Relaxed surfaces of MnN (Fm-3m)

Miller indices refer to the conventional cell with roughly a = 4.1 Å. A slab's termination, or an adsorbate's site, needn't be the most stable one. Unless it was free, the lattice is the bulk crystal's, which may come from another functional.

A (110) slab (12 Mn and 12 N atoms, net moment 1.5 μB), relaxed in RPBE:
24
Lattice="4.1556 0 0 0 5.9707 0 0 0 23.236" pbc="T T F"
N 0 1.493 7.275
Mn 2.078 1.493 7.426
Mn 0 0.072 8.626
Mn 0 2.913 8.626
N 2.078 0.041 8.702
N 2.078 2.945 8.702
N 0 4.478 9.994
Mn 2.078 4.478 9.994
N 0 1.493 10.226
Mn 2.078 1.493 10.239
Mn 0 0 11.618
N 2.078 0 11.618
Mn 0 2.985 11.618
N 2.078 2.985 11.618
N 0 4.478 13.01
Mn 2.078 4.478 12.997
N 0 1.493 13.242
Mn 2.078 1.493 13.242
N 2.078 3.026 14.534
N 2.078 5.93 14.534
Mn 0 3.057 14.61
Mn 0 5.899 14.61
Mn 2.078 4.478 15.81
N 0 4.478 15.961

A (110) slab with H added as an adsorbate (1 H, 24 Mn and 24 N atoms, net moment 2.8 μB), relaxed in RPBE with the first 28 atoms held:
49
Lattice="4.1556 5.9707 0 -4.1556 5.9707 0 0 0 23.236" pbc="T T F"
N 0 1.493 6.025
N 0 7.463 6.025
Mn -2.078 7.463 6.176
Mn 2.078 7.463 6.176
Mn 0 0.072 7.376
Mn 0 2.913 7.376
Mn 0 6.043 7.376
Mn 0 8.884 7.376
N -2.078 6.011 7.452
N 2.078 6.011 7.452
N -2.078 8.915 7.452
N 2.078 8.915 7.452
Mn -2.078 4.478 8.744
N 0 4.478 8.744
Mn 2.078 4.478 8.744
N 0 10.449 8.744
N 0 1.493 8.976
Mn -2.078 7.463 8.989
N 0 7.463 8.976
Mn 2.078 7.463 8.989
Mn 0 0 10.368
N -2.078 2.985 10.368
Mn 0 2.985 10.368
N 2.078 2.985 10.368
N -2.078 5.971 10.368
Mn 0 5.971 10.368
N 2.078 5.971 10.368
Mn 0 8.956 10.368
Mn -2.073 4.478 11.753
N 0 4.478 11.784
Mn 2.072 4.478 11.753
N 0 10.449 11.752
N 0 1.5 11.975
Mn -2.078 7.463 11.983
N 0 7.456 11.975
Mn 2.078 7.463 11.983
N -2.083 3.009 13.287
N 2.083 3.009 13.287
N -2.083 5.947 13.287
N 2.083 5.947 13.287
Mn 0 9.012 13.337
Mn 0 11.885 13.337
Mn 0 3.004 13.373
Mn 0 5.952 13.373
Mn -2.182 4.478 14.531
Mn 2.183 4.478 14.532
N 0 10.449 14.712
N 0 4.478 14.844
H 0 4.478 15.872

A (110) slab with OH added as an adsorbate (1 H, 24 Mn, 24 N and 1 O atoms, net moment 2 μB), relaxed in RPBE with the first 28 atoms held:
50
Lattice="4.1556 5.9707 0 -4.1556 5.9707 0 0 0 23.236" pbc="T T F"
N 0 1.493 6.025
N 0 7.463 6.025
Mn -2.078 7.463 6.176
Mn 2.078 7.463 6.176
Mn 0 0.072 7.376
Mn 0 2.913 7.376
Mn 0 6.043 7.376
Mn 0 8.884 7.376
N -2.078 6.011 7.452
N 2.078 6.011 7.452
N -2.078 8.915 7.452
N 2.078 8.915 7.452
Mn -2.078 4.478 8.744
N 0 4.478 8.744
Mn 2.078 4.478 8.744
N 0 10.449 8.744
N 0 1.493 8.976
Mn -2.078 7.463 8.989
N 0 7.463 8.976
Mn 2.078 7.463 8.989
Mn 0 0 10.368
N -2.078 2.985 10.368
Mn 0 2.985 10.368
N 2.078 2.985 10.368
N -2.078 5.971 10.368
Mn 0 5.971 10.368
N 2.078 5.971 10.368
Mn 0 8.956 10.368
N 0 4.434 11.806
Mn -2.077 4.476 11.755
Mn 2.078 4.48 11.755
N 0 10.492 11.805
N 0.001 1.493 11.919
Mn -2.075 7.463 11.962
N 0 7.463 11.97
Mn 2.078 7.463 11.969
N 2.088 3.042 13.243
N -2.068 5.914 13.243
N -2.089 3.038 13.264
Mn -0.004 5.885 13.329
N 2.066 5.918 13.264
Mn -0.004 9.042 13.329
Mn 0 3.027 13.417
Mn 0 11.9 13.417
Mn -2.087 4.488 14.539
Mn 2.069 4.468 14.539
O 0.073 1.493 14.73
N -0.007 4.497 14.705
N -0.007 10.43 14.705
H -0.656 1.493 15.371

A (110) slab (24 Mn and 24 N atoms, net moment 2.7 μB), relaxed in RPBE with the first 28 atoms held:
48
Lattice="4.1556 5.9707 0 -4.1556 5.9707 0 0 0 23.236" pbc="T T F"
N 0 1.493 6.025
N 0 7.463 6.025
Mn -2.078 7.463 6.176
Mn 2.078 7.463 6.176
Mn 0 0.072 7.376
Mn 0 2.913 7.376
Mn 0 6.043 7.376
Mn 0 8.884 7.376
N -2.078 6.011 7.452
N 2.078 6.011 7.452
N -2.078 8.915 7.452
N 2.078 8.915 7.452
Mn -2.078 4.478 8.744
N 0 4.478 8.744
Mn 2.078 4.478 8.744
N 0 10.449 8.744
N 0 1.493 8.976
Mn -2.078 7.463 8.989
N 0 7.463 8.976
Mn 2.078 7.463 8.989
Mn 0 0 10.368
N -2.078 2.985 10.368
Mn 0 2.985 10.368
N 2.078 2.985 10.368
N -2.078 5.971 10.368
Mn 0 5.971 10.368
N 2.078 5.971 10.368
Mn 0 8.956 10.368
Mn -2.078 4.478 11.748
Mn 2.078 4.478 11.748
N 0 4.478 11.759
N 0 10.449 11.759
N 0 1.493 11.996
Mn -2.078 7.463 11.992
N 0 7.463 11.995
Mn 2.078 7.463 11.991
N -2.078 3.025 13.286
N 2.077 3.025 13.286
N -2.078 5.931 13.286
N 2.078 5.931 13.286
Mn -0.001 3.057 13.361
Mn 0 5.899 13.36
Mn 0 9.028 13.36
Mn -0.001 11.87 13.361
Mn -2.078 4.478 14.564
Mn 2.078 4.478 14.564
N -0.001 4.478 14.71
N -0.001 10.449 14.71
